Computed properties of Mo2RhC (P63/mmc)

Mo2RhC was derived from V2RhC (P63/mmc; itself a constructed crystal) by replacing V by Mo.

Method
The geometry is from r2SCAN (our DFT code, 500 eV cutoff) under symmetry constraints. Values from PBEsol (our DFT code) follow a separate relaxation.

Computing times, on virtual CPUs of a shared AMD EPYC server
Method | k-points | One run
r2SCAN (our DFT code) | 14×14×3 | 38 s on 1 CPU
PBEsol (our DFT code) | 14×14×3 | 25 s on 1 CPU
OFR2 (VASP) | 14×14×3 | not given
r2SCAN+SOC (our DFT code) | 14×14×3 | 87 s on 1 CPU
HSE06 (our DFT code) | 11×11×3 | 41 s on 6 CPUs
HSEsol+SOC (our DFT code) | 11×11×3 | 3.1 min on 16 CPUs
One run is the wall time to compute the 8-atom cell from scratch, at fixed geometry with those k-points, plus any analysis of its bands, orbitals and charges, which differs between methods.

The formation energy's elemental references include diamond-cubic C. The resistivity is only the part that phonons cause in a perfect, ordered crystal, by the Boltzmann equation with harmonic phonons and no thermal expansion. In tests, half of 74 compounds measured 1.1 to 2 times r2SCAN's value, or 1.2 to 2.1 times PBEsol's, in part from their defects. A quarter measured more, carbides often several times as much, and a few about a third less than was computed. With a mean free path under about 3 nm a real metal's resistivity begins to saturate. That is left out, and may be why PBEsol puts titanium's and vanadium's about 25% high. Vanadium's is 60% high in r2SCAN, which makes its coupling too strong. The mean over directions is the inverse of the mean conductivity, and is near a polycrystal's value.

Structure
The crystal is hexagonal (P63/mmc). Its primitive cell in POSCAR format:
Mo2RhC
1.0
3.0123 0 0
-1.5061 2.6087 0
0 0 13.1762
C Mo Rh
2 4 2
Direct
0 0 0
0 0 0.5
0.3333 0.6667 0.5879
0.6667 0.3333 0.4121
0.6667 0.3333 0.0879
0.3333 0.6667 0.9121
0.3333 0.6667 0.25
0.6667 0.3333 0.75

Properties
Method | Formation energy (eV/atom) | Volume per atom (Å³) | Resistivity from phonons at 300 K (mean over directions), in μΩ cm | Bulk modulus (GPa)
r2SCAN | −0.058 | 12.94 | 26.3 | n/a
PBEsol | −0.086 | 12.71 | 22.8 | 280

It has no band gap in r2SCAN, and the states at the Fermi level are mainly Mo d and Rh d. It has none in HSE06 or HSEsol+SOC either. The machine-learned potential MACE-MPA-0 disagrees on the bulk modulus, giving 205 GPa.

Stability
At 0 K, r2SCAN finds no imaginary vibration in a supercell of 400 atoms.